Relaxed structures from a DFT study of O at the (10-11)[1-210] symmetric tilt grain boundary in hcp Ti

They can include metastable forms and reference structures, such as a clean host or a free molecule. Learned potentials proposed many of the starting structures, and made any amorphous part.

A periodic cell (1 O and 120 Ti atoms), relaxed in r2SCAN with the first 10 atoms held:
121
Lattice="7.3393 -5.2894 0 7.3393 5.2894 0 0 0 26.9414" pbc="T T T"
Ti 5.872 -2.324 0
Ti 8.807 -2.324 0
Ti 1.468 0.16 0
Ti 4.404 0.16 0
Ti 7.339 0.16 0
Ti 10.275 0.16 0
Ti 13.211 0.16 0
Ti 4.404 2.965 0
Ti 7.339 2.965 0
Ti 10.275 2.965 0
Ti 7.343 -3.854 2.098
Ti 2.932 1.435 2.098
Ti 5.873 1.435 2.099
Ti 8.807 1.436 2.094
Ti 11.742 1.435 2.099
Ti 4.402 -1.07 2.415
Ti 7.342 -1.072 2.417
Ti 10.271 -1.072 2.417
Ti 5.872 4.219 2.415
Ti 8.807 4.217 2.421
Ti 5.871 -2.652 4.309
Ti 8.807 -2.658 4.333
Ti 4.403 2.637 4.309
Ti 7.333 2.633 4.321
Ti 10.28 2.633 4.32
Ti 8.806 0.167 4.647
Ti 7.333 -5.125 4.655
Ti 2.939 0.164 4.655
Ti 5.872 0.166 4.659
Ti 11.74 0.166 4.659
Ti 4.41 -1.438 6.544
Ti 7.355 -1.436 6.548
Ti 10.257 -1.436 6.548
Ti 8.806 3.841 6.532
Ti 5.862 3.851 6.545
Ti 5.867 -3.889 6.872
Ti 8.805 -3.914 6.919
Ti 4.404 1.4 6.872
Ti 7.348 1.398 6.897
Ti 10.263 1.398 6.896
Ti 2.98 -0.232 8.755
Ti 5.865 -0.205 8.766
Ti 8.805 -0.205 8.839
Ti 11.744 -0.205 8.766
Ti 7.29 5.057 8.754
Ti 4.404 -2.676 9.121
Ti 7.321 -2.66 9.112
Ti 10.289 -2.661 9.112
Ti 5.867 2.614 9.121
Ti 8.806 2.626 9.139
Ti 1.463 0.946 10.842
Ti 4.422 1.024 11.016
Ti 7.356 1.018 11.031
Ti 10.255 1.019 11.031
Ti 13.188 1.023 11.014
Ti 5.864 -1.46 11.339
Ti 11.749 -1.459 11.339
Ti 2.937 -1.469 11.386
Ti 7.337 3.819 11.387
Ti 8.809 -1.606 11.453
O 8.808 -3.401 12.559
Ti 1.47 -0.07 13.388
Ti 4.396 -2.95 13.509
Ti 4.422 -0.168 13.467
Ti 13.194 -0.167 13.466
Ti 7.334 -0.137 13.467
Ti 10.282 -0.137 13.468
Ti 5.877 2.339 13.509
Ti 8.806 2.351 13.499
Ti 7.266 -2.856 13.648
Ti 10.347 -2.855 13.651
Ti 2.923 -1.395 15.551
Ti 5.825 -1.375 15.632
Ti 8.806 -1.392 15.618
Ti 11.789 -1.375 15.633
Ti 7.352 3.895 15.55
Ti 5.866 -4.166 15.915
Ti 4.407 1.123 15.915
Ti 7.342 1.125 15.916
Ti 10.27 1.125 15.916
Ti 8.806 -4.184 15.97
Ti 4.397 -2.604 17.826
Ti 7.33 -2.602 17.827
Ti 10.283 -2.602 17.826
Ti 5.876 2.686 17.826
Ti 8.807 2.697 17.815
Ti 2.95 -0.137 18.143
Ti 7.324 5.152 18.143
Ti 5.873 -0.131 18.173
Ti 8.807 -0.122 18.156
Ti 11.741 -0.131 18.173
Ti 8.806 -3.844 20.041
Ti 5.874 -3.834 20.057
Ti 4.4 1.455 20.057
Ti 7.342 1.452 20.057
Ti 10.271 1.452 20.057
Ti 4.399 -1.377 20.389
Ti 7.344 -1.379 20.394
Ti 10.269 -1.38 20.393
Ti 5.875 3.913 20.389
Ti 8.807 3.911 20.388
Ti 7.339 -5.085 22.292
Ti 2.935 0.204 22.292
Ti 5.87 0.202 22.289
Ti 8.807 0.203 22.296
Ti 11.743 0.202 22.289
Ti 5.868 -2.617 22.622
Ti 8.807 -2.618 22.614
Ti 4.406 2.672 22.622
Ti 7.339 2.673 22.619
Ti 10.275 2.673 22.619
Ti 1.467 -1.052 24.526
Ti 4.402 -1.051 24.526
Ti 7.34 -1.052 24.525
Ti 10.274 -1.052 24.525
Ti 13.211 -1.051 24.526
Ti 7.341 -3.833 24.842
Ti 2.934 1.456 24.842
Ti 5.872 1.456 24.84
Ti 8.807 1.456 24.844
Ti 11.742 1.456 24.84

A periodic cell (1 O and 120 Ti atoms), relaxed in r2SCAN with the first 10 atoms held:
121
Lattice="7.3393 -5.2894 0 7.3393 5.2894 0 0 0 26.9414" pbc="T T T"
Ti 5.872 -2.324 0
Ti 8.807 -2.324 0
Ti 1.468 0.16 0
Ti 4.404 0.16 0
Ti 7.339 0.16 0
Ti 10.275 0.16 0
Ti 13.211 0.16 0
Ti 4.404 2.965 0
Ti 7.339 2.965 0
Ti 10.275 2.965 0
Ti 7.339 -3.854 2.111
Ti 2.936 1.439 2.087
Ti 5.862 1.435 2.101
Ti 8.816 1.436 2.1
Ti 11.743 1.439 2.087
Ti 4.404 -1.071 2.421
Ti 7.339 -1.064 2.411
Ti 10.273 -1.071 2.421
Ti 5.866 4.219 2.417
Ti 8.811 4.219 2.417
Ti 8.785 -2.65 4.318
Ti 5.892 -2.65 4.318
Ti 4.398 2.637 4.328
Ti 7.339 2.624 4.294
Ti 10.28 2.637 4.328
Ti 2.939 0.176 4.632
Ti 11.737 0.176 4.632
Ti 7.338 -5.142 4.675
Ti 5.877 0.168 4.664
Ti 8.799 0.168 4.663
Ti 4.388 -1.432 6.536
Ti 10.287 -1.432 6.536
Ti 5.813 3.846 6.518
Ti 8.863 3.847 6.518
Ti 7.338 -1.415 6.615
Ti 5.856 -3.875 6.874
Ti 8.818 -3.875 6.874
Ti 4.4 1.382 6.906
Ti 7.338 1.429 6.889
Ti 10.274 1.382 6.906
Ti 7.337 5.014 8.603
Ti 2.931 -0.172 8.82
Ti 5.92 -0.197 8.799
Ti 8.755 -0.197 8.799
Ti 11.743 -0.172 8.82
Ti 4.406 -2.622 9.13
Ti 10.269 -2.622 9.13
Ti 5.866 2.629 9.118
Ti 8.809 2.63 9.117
Ti 7.339 -2.779 9.198
O 7.338 -4.634 10.309
Ti 4.436 1.056 11.011
Ti 10.238 1.057 11.011
Ti 7.337 1.156 11.092
Ti 5.722 -4.106 11.234
Ti 8.953 -4.105 11.236
Ti 7.339 4.031 11.274
Ti 2.941 -1.46 11.389
Ti 11.734 -1.46 11.389
Ti 5.877 -1.393 11.379
Ti 8.799 -1.392 11.379
Ti 7.338 -2.908 13.527
Ti 1.481 -0.146 13.506
Ti 4.389 -0.073 13.469
Ti 7.339 -0.108 13.483
Ti 10.288 -0.073 13.468
Ti 13.197 -0.146 13.507
Ti 5.907 2.375 13.492
Ti 8.769 2.375 13.492
Ti 4.403 -2.868 13.574
Ti 10.273 -2.867 13.574
Ti 2.919 -1.385 15.61
Ti 5.872 -1.377 15.606
Ti 8.804 -1.377 15.606
Ti 11.758 -1.384 15.61
Ti 7.338 3.905 15.625
Ti 5.872 -4.162 15.925
Ti 8.804 -4.162 15.925
Ti 4.405 1.121 15.91
Ti 7.338 1.126 15.914
Ti 10.271 1.121 15.91
Ti 4.398 -2.599 17.82
Ti 7.338 -2.6 17.832
Ti 10.278 -2.599 17.82
Ti 5.866 2.684 17.832
Ti 8.811 2.684 17.832
Ti 2.936 -0.128 18.152
Ti 5.871 -0.132 18.155
Ti 8.806 -0.132 18.155
Ti 11.741 -0.128 18.152
Ti 7.338 5.154 18.159
Ti 5.872 -3.839 20.053
Ti 8.805 -3.839 20.053
Ti 4.403 1.447 20.06
Ti 10.274 1.447 20.06
Ti 7.338 1.451 20.056
Ti 4.402 -1.381 20.388
Ti 7.339 -1.377 20.393
Ti 10.275 -1.381 20.388
Ti 5.869 3.912 20.392
Ti 8.808 3.912 20.392
Ti 7.339 -5.088 22.293
Ti 2.936 0.202 22.293
Ti 5.869 0.2 22.293
Ti 8.808 0.2 22.293
Ti 11.741 0.202 22.293
Ti 5.87 -2.619 22.619
Ti 8.808 -2.618 22.618
Ti 4.403 2.672 22.621
Ti 7.339 2.67 22.62
Ti 10.275 2.672 22.621
Ti 1.467 -1.052 24.526
Ti 4.404 -1.053 24.528
Ti 7.339 -1.052 24.526
Ti 10.274 -1.053 24.528
Ti 13.211 -1.052 24.526
Ti 7.339 -3.834 24.841
Ti 2.936 1.455 24.843
Ti 5.871 1.456 24.842
Ti 8.807 1.455 24.843
Ti 11.743 1.455 24.843

A periodic cell (1 O and 119 Ti atoms), relaxed in r2SCAN with the first 10 atoms held:
120
Lattice="7.3393 -5.2894 0 7.3393 5.2894 0 0 0 26.9414" pbc="T T T"
Ti 5.872 -2.324 0
Ti 8.807 -2.324 0
Ti 1.468 0.16 0
Ti 4.404 0.16 0
Ti 7.339 0.16 0
Ti 10.275 0.16 0
Ti 13.211 0.16 0
Ti 4.404 2.965 0
Ti 7.339 2.965 0
Ti 10.275 2.965 0
Ti 7.342 -3.841 2.115
Ti 5.872 1.449 2.116
Ti 8.812 1.449 2.111
Ti 2.936 1.451 2.111
Ti 11.742 1.452 2.114
Ti 1.475 -1.059 2.427
Ti 4.404 -1.055 2.43
Ti 7.342 -1.059 2.422
Ti 10.28 -1.058 2.431
Ti 13.21 -1.057 2.423
Ti 5.874 -2.624 4.345
Ti 8.809 -2.621 4.349
Ti 4.413 2.657 4.349
Ti 7.337 2.672 4.334
Ti 10.281 2.66 4.36
Ti 7.345 -5.092 4.678
Ti 2.938 0.191 4.668
Ti 5.882 0.187 4.679
Ti 8.802 0.197 4.67
Ti 11.753 0.187 4.667
Ti 4.407 -1.38 6.594
Ti 7.354 -1.405 6.597
Ti 10.269 -1.376 6.571
Ti 5.879 3.907 6.593
Ti 8.814 3.895 6.582
Ti 5.866 -3.852 6.92
Ti 8.819 -3.863 6.918
Ti 7.348 1.432 6.886
Ti 4.399 1.452 6.936
Ti 10.296 1.44 6.953
Ti 2.95 -0.152 8.833
Ti 11.773 -0.172 8.83
Ti 5.892 -0.143 8.799
Ti 8.788 -0.127 8.841
Ti 7.339 5.137 8.833
Ti 10.246 -2.61 9.128
Ti 4.431 -2.638 9.17
Ti 7.338 -2.614 9.185
Ti 5.932 2.634 9.162
Ti 8.793 2.674 9.169
Ti 8.798 -4.217 11.043
Ti 10.288 1.094 11.031
Ti 4.384 1.176 11.027
Ti 5.921 -4.191 11.092
Ti 7.409 1.032 11.23
Ti 2.938 -1.42 11.418
Ti 8.866 -1.448 11.377
Ti 11.728 -1.375 11.442
Ti 7.322 3.797 11.387
Ti 5.859 -1.38 11.458
O 5.809 0.506 12.312
Ti 4.399 -2.994 13.445
Ti 5.872 2.239 13.406
Ti 10.27 -2.956 13.466
Ti 7.332 -2.772 13.485
Ti 4.398 -0.216 13.545
Ti 13.234 -0.154 13.478
Ti 1.405 -0.095 13.484
Ti 10.122 -0.141 13.47
Ti 8.809 2.417 13.469
Ti 11.719 -1.408 15.496
Ti 7.292 3.736 15.542
Ti 5.761 -1.456 15.583
Ti 2.905 -1.443 15.57
Ti 8.843 -1.447 15.552
Ti 7.336 0.963 15.718
Ti 8.774 -4.238 15.884
Ti 13.226 1.044 15.874
Ti 4.383 1.088 15.895
Ti 10.264 1.074 15.9
Ti 4.397 -2.675 17.81
Ti 10.239 -2.656 17.793
Ti 7.323 -2.648 17.757
Ti 5.901 2.615 17.777
Ti 8.749 2.622 17.769
Ti 2.928 -0.196 18.121
Ti 5.871 -0.182 18.112
Ti 8.776 -0.175 18.097
Ti 11.741 -0.216 18.101
Ti 7.332 5.102 18.098
Ti 5.847 -3.892 20.021
Ti 8.805 -3.891 20.025
Ti 4.388 1.416 20
Ti 7.327 1.392 20.049
Ti 10.271 1.406 20
Ti 7.334 -1.439 20.342
Ti 4.4 -1.412 20.363
Ti 10.262 -1.413 20.358
Ti 5.869 3.866 20.351
Ti 8.797 3.861 20.352
Ti 7.333 -5.116 22.262
Ti 2.922 0.166 22.27
Ti 5.873 0.168 22.268
Ti 8.792 0.169 22.267
Ti 11.739 0.164 22.272
Ti 5.87 -2.646 22.595
Ti 8.803 -2.644 22.596
Ti 4.402 2.635 22.589
Ti 7.335 2.649 22.603
Ti 10.269 2.636 22.589
Ti 4.397 -1.069 24.509
Ti 7.335 -1.073 24.521
Ti 10.274 -1.07 24.511
Ti 5.863 4.218 24.516
Ti 8.807 4.218 24.517
Ti 7.338 -3.855 24.827
Ti 2.934 1.439 24.829
Ti 5.87 1.438 24.828
Ti 8.807 1.437 24.829
Ti 11.741 1.44 24.829

A slab (1 O and 120 Ti atoms, net moment 20.1 μB), relaxed in r2SCAN with the first 10 atoms held:
121
Lattice="7.3393 -5.2894 0 7.3393 5.2894 0 0 0 37.78" pbc="T T F"
Ti 5.869 -2.306 20.013
Ti 8.804 -2.306 20.013
Ti 1.465 0.181 20.005
Ti 4.401 0.181 20.005
Ti 7.336 0.181 20.005
Ti 10.272 0.181 20.005
Ti 13.208 0.181 20.005
Ti 4.401 2.983 20.013
Ti 7.336 2.983 20.013
Ti 10.272 2.983 20.013
Ti 1.462 -0.279 6.49
Ti 4.398 -0.279 6.49
Ti 7.334 -0.279 6.49
Ti 10.269 -0.279 6.49
Ti 13.205 -0.279 6.49
Ti 4.398 -3.038 6.875
Ti 7.333 -3.038 6.875
Ti 10.269 -3.038 6.875
Ti 5.866 2.251 6.875
Ti 8.801 2.251 6.875
Ti 2.93 -1.374 8.613
Ti 5.866 -1.374 8.613
Ti 8.801 -1.374 8.613
Ti 11.737 -1.374 8.613
Ti 7.334 3.915 8.613
Ti 5.865 -4.215 8.947
Ti 8.801 -4.215 8.947
Ti 4.397 1.074 8.947
Ti 7.333 1.075 8.947
Ti 10.269 1.075 8.947
Ti 4.397 -2.629 10.856
Ti 7.333 -2.629 10.856
Ti 10.269 -2.629 10.857
Ti 5.865 2.66 10.856
Ti 8.801 2.66 10.857
Ti 2.93 -0.175 11.218
Ti 5.866 -0.175 11.219
Ti 8.802 -0.175 11.218
Ti 11.738 -0.174 11.218
Ti 7.334 5.115 11.219
Ti 5.866 -3.842 13.094
Ti 8.802 -3.842 13.094
Ti 4.398 1.447 13.094
Ti 7.334 1.448 13.094
Ti 10.269 1.447 13.094
Ti 4.399 -1.391 13.444
Ti 7.335 -1.39 13.444
Ti 10.271 -1.39 13.444
Ti 5.867 3.899 13.444
Ti 8.803 3.899 13.444
Ti 7.334 -5.083 15.343
Ti 2.931 0.206 15.344
Ti 5.867 0.206 15.343
Ti 8.802 0.206 15.344
Ti 11.738 0.206 15.344
Ti 5.868 -2.615 15.672
Ti 8.803 -2.615 15.672
Ti 4.4 2.674 15.672
Ti 7.335 2.674 15.672
Ti 10.271 2.674 15.672
Ti 1.464 -1.04 17.583
Ti 4.399 -1.04 17.583
Ti 7.335 -1.04 17.583
Ti 10.271 -1.04 17.583
Ti 13.207 -1.04 17.583
Ti 7.336 -3.822 17.902
Ti 2.933 1.467 17.902
Ti 5.868 1.467 17.902
Ti 8.804 1.467 17.902
Ti 11.74 1.467 17.902
Ti 7.337 -3.825 22.116
Ti 2.933 1.462 22.111
Ti 5.866 1.464 22.112
Ti 8.806 1.463 22.112
Ti 11.74 1.463 22.111
Ti 1.464 -1.042 22.43
Ti 4.401 -1.044 22.43
Ti 7.336 -1.041 22.431
Ti 10.271 -1.045 22.43
Ti 13.208 -1.042 22.43
Ti 5.873 -2.623 24.342
Ti 8.799 -2.622 24.342
Ti 4.402 2.671 24.339
Ti 7.336 2.664 24.333
Ti 10.27 2.671 24.339
Ti 7.335 -5.091 24.679
Ti 2.933 0.209 24.673
Ti 5.865 0.201 24.674
Ti 8.804 0.202 24.674
Ti 11.736 0.208 24.673
Ti 4.397 -1.412 26.566
Ti 7.335 -1.399 26.581
Ti 10.273 -1.413 26.565
Ti 5.856 3.884 26.563
Ti 8.814 3.883 26.563
Ti 5.873 -3.851 26.927
Ti 8.794 -3.851 26.927
Ti 4.394 1.422 26.913
Ti 7.333 1.439 26.91
Ti 10.273 1.422 26.913
Ti 2.932 -0.175 28.832
Ti 5.867 -0.158 28.827
Ti 8.801 -0.157 28.825
Ti 11.736 -0.175 28.831
Ti 7.334 5.1 28.783
Ti 4.399 -2.603 29.172
Ti 7.33 -2.604 29.189
Ti 10.262 -2.602 29.172
Ti 5.853 2.673 29.159
Ti 8.809 2.674 29.159
Ti 1.428 1.016 30.9
Ti 4.369 1.018 30.925
Ti 7.333 1.035 30.934
Ti 10.297 1.018 30.925
Ti 13.236 1.015 30.901
Ti 2.918 -1.515 31.316
Ti 5.827 -1.475 31.307
Ti 8.83 -1.473 31.306
Ti 11.741 -1.514 31.316
Ti 7.33 3.803 31.252
O 7.331 -2.858 31.423

A slab (1 O and 120 Ti atoms, net moment 18.6 μB), relaxed in r2SCAN with the first 10 atoms held:
121
Lattice="7.3393 -5.2894 0 7.3393 5.2894 0 0 0 37.78" pbc="T T F"
Ti 5.869 -2.306 20.013
Ti 8.804 -2.306 20.013
Ti 1.465 0.181 20.005
Ti 4.401 0.181 20.005
Ti 7.336 0.181 20.005
Ti 10.272 0.181 20.005
Ti 13.208 0.181 20.005
Ti 4.401 2.983 20.013
Ti 7.336 2.983 20.013
Ti 10.272 2.983 20.013
Ti 1.461 -0.279 6.489
Ti 4.396 -0.279 6.489
Ti 7.332 -0.279 6.489
Ti 10.268 -0.279 6.489
Ti 13.204 -0.279 6.489
Ti 4.397 -3.038 6.874
Ti 7.333 -3.038 6.874
Ti 10.269 -3.038 6.874
Ti 5.865 2.252 6.874
Ti 8.801 2.252 6.874
Ti 2.929 -1.374 8.612
Ti 5.865 -1.374 8.612
Ti 8.8 -1.374 8.612
Ti 11.736 -1.374 8.612
Ti 7.333 3.915 8.612
Ti 5.866 -4.215 8.947
Ti 8.801 -4.215 8.947
Ti 4.398 1.075 8.947
Ti 7.333 1.075 8.947
Ti 10.269 1.075 8.947
Ti 4.397 -2.629 10.856
Ti 7.333 -2.629 10.856
Ti 10.269 -2.629 10.856
Ti 5.865 2.661 10.856
Ti 8.801 2.661 10.856
Ti 2.93 -0.174 11.218
Ti 5.866 -0.174 11.218
Ti 8.802 -0.175 11.218
Ti 11.738 -0.174 11.218
Ti 7.334 5.115 11.218
Ti 5.866 -3.842 13.094
Ti 8.802 -3.842 13.093
Ti 4.398 1.447 13.094
Ti 7.334 1.448 13.093
Ti 10.269 1.447 13.094
Ti 4.399 -1.39 13.444
Ti 7.335 -1.39 13.444
Ti 10.271 -1.39 13.444
Ti 5.867 3.899 13.444
Ti 8.803 3.899 13.444
Ti 7.335 -5.083 15.343
Ti 2.931 0.206 15.343
Ti 5.867 0.206 15.343
Ti 8.803 0.206 15.343
Ti 11.738 0.206 15.343
Ti 5.868 -2.615 15.672
Ti 8.804 -2.615 15.672
Ti 4.4 2.674 15.672
Ti 7.336 2.674 15.672
Ti 10.271 2.674 15.672
Ti 1.464 -1.04 17.583
Ti 4.4 -1.04 17.583
Ti 7.336 -1.04 17.582
Ti 10.271 -1.04 17.583
Ti 13.207 -1.04 17.583
Ti 7.336 -3.822 17.902
Ti 2.933 1.467 17.902
Ti 5.868 1.467 17.901
Ti 8.804 1.467 17.902
Ti 11.74 1.467 17.902
Ti 7.336 -3.827 22.115
Ti 2.933 1.464 22.114
Ti 5.868 1.463 22.113
Ti 8.805 1.463 22.113
Ti 11.74 1.464 22.114
Ti 1.466 -1.043 22.43
Ti 4.4 -1.043 22.431
Ti 7.336 -1.044 22.425
Ti 10.272 -1.043 22.432
Ti 13.206 -1.043 22.428
Ti 5.871 -2.62 24.341
Ti 8.8 -2.619 24.341
Ti 4.404 2.669 24.34
Ti 7.334 2.672 24.332
Ti 10.271 2.67 24.34
Ti 7.334 -5.084 24.677
Ti 2.93 0.205 24.677
Ti 5.87 0.2 24.672
Ti 8.798 0.202 24.673
Ti 11.741 0.205 24.674
Ti 4.405 -1.398 26.564
Ti 7.336 -1.405 26.583
Ti 10.268 -1.395 26.557
Ti 5.867 3.886 26.573
Ti 8.8 3.887 26.566
Ti 5.866 -3.858 26.922
Ti 8.803 -3.858 26.926
Ti 4.398 1.435 26.923
Ti 7.332 1.427 26.897
Ti 10.273 1.435 26.923
Ti 2.929 -0.172 28.803
Ti 11.745 -0.17 28.821
Ti 5.869 -0.148 28.849
Ti 8.797 -0.141 28.84
Ti 7.333 5.127 28.829
Ti 10.275 -2.594 29.139
Ti 4.396 -2.605 29.155
Ti 7.336 -2.582 29.201
Ti 5.889 2.679 29.178
Ti 8.779 2.681 29.17
Ti 1.493 1.03 30.858
Ti 4.368 1.025 30.889
Ti 10.285 1.027 30.884
Ti 13.181 1.017 30.89
Ti 7.356 0.958 31.024
Ti 2.917 -1.491 31.274
Ti 11.741 -1.506 31.286
Ti 7.334 3.795 31.3
Ti 5.864 -1.476 31.368
Ti 8.835 -1.449 31.382
O 7.34 -0.636 32.218

A slab (1 O and 120 Ti atoms, net moment 21 μB), relaxed in r2SCAN with the first 10 atoms held:
121
Lattice="7.3393 -5.2894 0 7.3393 5.2894 0 0 0 37.78" pbc="T T F"
Ti 5.869 -2.306 20.013
Ti 8.804 -2.306 20.013
Ti 1.465 0.181 20.005
Ti 4.401 0.181 20.005
Ti 7.336 0.181 20.005
Ti 10.272 0.181 20.005
Ti 13.208 0.181 20.005
Ti 4.401 2.983 20.013
Ti 7.336 2.983 20.013
Ti 10.272 2.983 20.013
Ti 1.458 -0.271 6.436
Ti 13.203 -0.271 6.438
Ti 4.418 -0.272 6.471
Ti 10.241 -0.272 6.471
Ti 7.33 -0.24 6.457
Ti 4.403 -3.042 6.827
Ti 7.331 -3.036 6.8
Ti 10.262 -3.042 6.825
Ti 5.873 2.284 6.878
Ti 8.79 2.285 6.877
O 7.331 -4.874 7.681
Ti 2.978 -1.379 8.586
Ti 5.868 -1.401 8.58
Ti 8.794 -1.402 8.58
Ti 11.684 -1.379 8.585
Ti 7.331 3.865 8.627
Ti 7.333 1.044 8.933
Ti 4.395 1.076 8.943
Ti 10.269 1.075 8.942
Ti 5.871 -4.2 8.984
Ti 8.794 -4.201 8.983
Ti 5.875 2.653 10.838
Ti 8.789 2.653 10.838
Ti 4.391 -2.634 10.865
Ti 7.332 -2.635 10.869
Ti 10.272 -2.634 10.865
Ti 2.928 -0.177 11.211
Ti 5.863 -0.172 11.205
Ti 8.804 -0.173 11.205
Ti 11.739 -0.177 11.211
Ti 7.333 5.134 11.256
Ti 5.853 -3.843 13.103
Ti 8.813 -3.843 13.104
Ti 4.4 1.447 13.085
Ti 7.333 1.44 13.088
Ti 10.266 1.447 13.085
Ti 4.4 -1.385 13.444
Ti 7.335 -1.387 13.447
Ti 10.269 -1.385 13.444
Ti 5.862 3.894 13.44
Ti 8.807 3.894 13.44
Ti 7.335 -5.084 15.332
Ti 2.928 0.203 15.347
Ti 5.869 0.208 15.344
Ti 8.8 0.208 15.344
Ti 11.741 0.203 15.347
Ti 5.869 -2.614 15.675
Ti 8.803 -2.614 15.675
Ti 4.398 2.671 15.669
Ti 7.336 2.677 15.67
Ti 10.274 2.671 15.669
Ti 1.466 -1.041 17.582
Ti 4.4 -1.04 17.582
Ti 7.336 -1.041 17.586
Ti 10.273 -1.04 17.582
Ti 13.206 -1.041 17.582
Ti 7.336 -3.825 17.898
Ti 2.934 1.468 17.903
Ti 5.869 1.467 17.901
Ti 8.803 1.467 17.901
Ti 11.738 1.468 17.903
Ti 7.336 -3.826 22.114
Ti 2.933 1.463 22.114
Ti 5.868 1.463 22.114
Ti 8.804 1.463 22.114
Ti 11.74 1.463 22.114
Ti 1.463 -1.044 22.429
Ti 4.399 -1.044 22.429
Ti 7.335 -1.044 22.429
Ti 10.27 -1.044 22.429
Ti 13.206 -1.043 22.429
Ti 5.867 -2.619 24.34
Ti 8.803 -2.619 24.34
Ti 4.399 2.67 24.34
Ti 7.335 2.67 24.34
Ti 10.271 2.67 24.34
Ti 7.334 -5.086 24.674
Ti 2.93 0.203 24.674
Ti 5.866 0.203 24.674
Ti 8.802 0.203 24.674
Ti 11.737 0.203 24.673
Ti 4.398 -1.401 26.569
Ti 7.334 -1.401 26.568
Ti 10.27 -1.401 26.569
Ti 5.866 3.889 26.568
Ti 8.802 3.888 26.568
Ti 5.865 -3.861 26.919
Ti 8.801 -3.861 26.918
Ti 4.397 1.428 26.919
Ti 7.333 1.428 26.919
Ti 10.269 1.428 26.918
Ti 2.93 -0.152 28.835
Ti 5.865 -0.152 28.835
Ti 8.801 -0.152 28.835
Ti 11.737 -0.153 28.835
Ti 7.333 5.137 28.835
Ti 4.397 -2.604 29.169
Ti 7.333 -2.603 29.168
Ti 10.268 -2.603 29.169
Ti 5.865 2.686 29.169
Ti 8.8 2.686 29.169
Ti 1.461 1.025 30.91
Ti 4.397 1.024 30.91
Ti 7.333 1.025 30.91
Ti 10.269 1.025 30.91
Ti 13.204 1.025 30.91
Ti 2.929 -1.506 31.291
Ti 5.865 -1.506 31.291
Ti 8.8 -1.505 31.291
Ti 11.736 -1.507 31.291
Ti 7.333 3.784 31.291

A slab (1 O and 120 Ti atoms, net moment 20.2 μB), relaxed in r2SCAN with the first 10 atoms held:
121
Lattice="7.3393 -5.2894 0 7.3393 5.2894 0 0 0 37.78" pbc="T T F"
Ti 5.869 -2.306 20.013
Ti 8.804 -2.306 20.013
Ti 1.465 0.181 20.005
Ti 4.401 0.181 20.005
Ti 7.336 0.181 20.005
Ti 10.272 0.181 20.005
Ti 13.208 0.181 20.005
Ti 4.401 2.983 20.013
Ti 7.336 2.983 20.013
Ti 10.272 2.983 20.013
O 8.803 -1.627 6.357
Ti 1.464 -0.256 6.529
Ti 4.392 -0.286 6.464
Ti 13.215 -0.286 6.464
Ti 7.3 -0.244 6.472
Ti 10.306 -0.244 6.472
Ti 4.425 -3.042 6.86
Ti 7.367 -3.043 6.883
Ti 10.238 -3.043 6.883
Ti 5.839 2.247 6.86
Ti 8.801 2.262 6.854
Ti 2.94 -1.384 8.622
Ti 5.872 -1.372 8.609
Ti 8.803 -1.37 8.59
Ti 11.733 -1.372 8.609
Ti 7.324 3.905 8.622
Ti 13.203 1.054 8.949
Ti 1.462 1.042 8.998
Ti 4.4 1.054 8.95
Ti 7.334 1.072 8.956
Ti 10.27 1.072 8.956
Ti 7.341 -2.617 10.847
Ti 10.262 -2.618 10.847
Ti 4.402 -2.633 10.861
Ti 5.862 2.657 10.862
Ti 8.802 2.672 10.864
Ti 2.941 -0.178 11.224
Ti 5.864 -0.184 11.221
Ti 8.802 -0.171 11.205
Ti 11.74 -0.184 11.22
Ti 7.324 5.112 11.224
Ti 5.864 -3.836 13.094
Ti 8.802 -3.845 13.088
Ti 7.332 1.447 13.093
Ti 10.272 1.446 13.093
Ti 4.4 1.454 13.094
Ti 4.397 -1.389 13.446
Ti 7.34 -1.392 13.442
Ti 10.266 -1.393 13.442
Ti 5.869 3.901 13.445
Ti 8.803 3.894 13.452
Ti 7.336 -5.082 15.342
Ti 2.931 0.208 15.342
Ti 5.868 0.205 15.342
Ti 8.803 0.209 15.341
Ti 11.738 0.206 15.342
Ti 5.868 -2.616 15.675
Ti 8.804 -2.614 15.669
Ti 4.4 2.674 15.674
Ti 7.334 2.674 15.674
Ti 10.274 2.674 15.673
Ti 1.464 -1.041 17.582
Ti 4.4 -1.039 17.582
Ti 7.336 -1.04 17.583
Ti 10.272 -1.04 17.583
Ti 13.207 -1.039 17.582
Ti 7.338 -3.822 17.902
Ti 2.932 1.467 17.902
Ti 5.868 1.468 17.902
Ti 8.804 1.466 17.902
Ti 11.74 1.468 17.902
Ti 7.336 -3.826 22.114
Ti 2.933 1.463 22.114
Ti 5.869 1.463 22.114
Ti 8.804 1.463 22.114
Ti 11.74 1.463 22.114
Ti 1.464 -1.044 22.429
Ti 4.4 -1.044 22.429
Ti 7.335 -1.044 22.429
Ti 10.271 -1.044 22.429
Ti 13.207 -1.044 22.429
Ti 5.868 -2.619 24.34
Ti 8.804 -2.619 24.34
Ti 4.4 2.67 24.34
Ti 7.335 2.67 24.34
Ti 10.272 2.67 24.34
Ti 7.335 -5.086 24.673
Ti 2.931 0.203 24.673
Ti 5.867 0.203 24.673
Ti 8.802 0.203 24.674
Ti 11.738 0.203 24.673
Ti 4.399 -1.401 26.568
Ti 7.335 -1.401 26.568
Ti 10.27 -1.401 26.568
Ti 5.867 3.889 26.568
Ti 8.803 3.888 26.568
Ti 5.865 -3.861 26.918
Ti 8.801 -3.862 26.918
Ti 4.398 1.428 26.918
Ti 7.333 1.428 26.918
Ti 10.27 1.428 26.918
Ti 2.931 -0.153 28.835
Ti 5.866 -0.153 28.835
Ti 8.802 -0.152 28.835
Ti 11.738 -0.153 28.835
Ti 7.334 5.137 28.835
Ti 4.396 -2.604 29.168
Ti 7.332 -2.603 29.168
Ti 10.268 -2.604 29.168
Ti 5.864 2.685 29.168
Ti 8.8 2.686 29.168
Ti 1.462 1.024 30.91
Ti 4.398 1.025 30.91
Ti 7.334 1.024 30.909
Ti 10.269 1.024 30.91
Ti 13.205 1.024 30.91
Ti 2.927 -1.506 31.29
Ti 5.862 -1.507 31.291
Ti 8.798 -1.506 31.29
Ti 11.734 -1.506 31.291
Ti 7.33 3.783 31.29
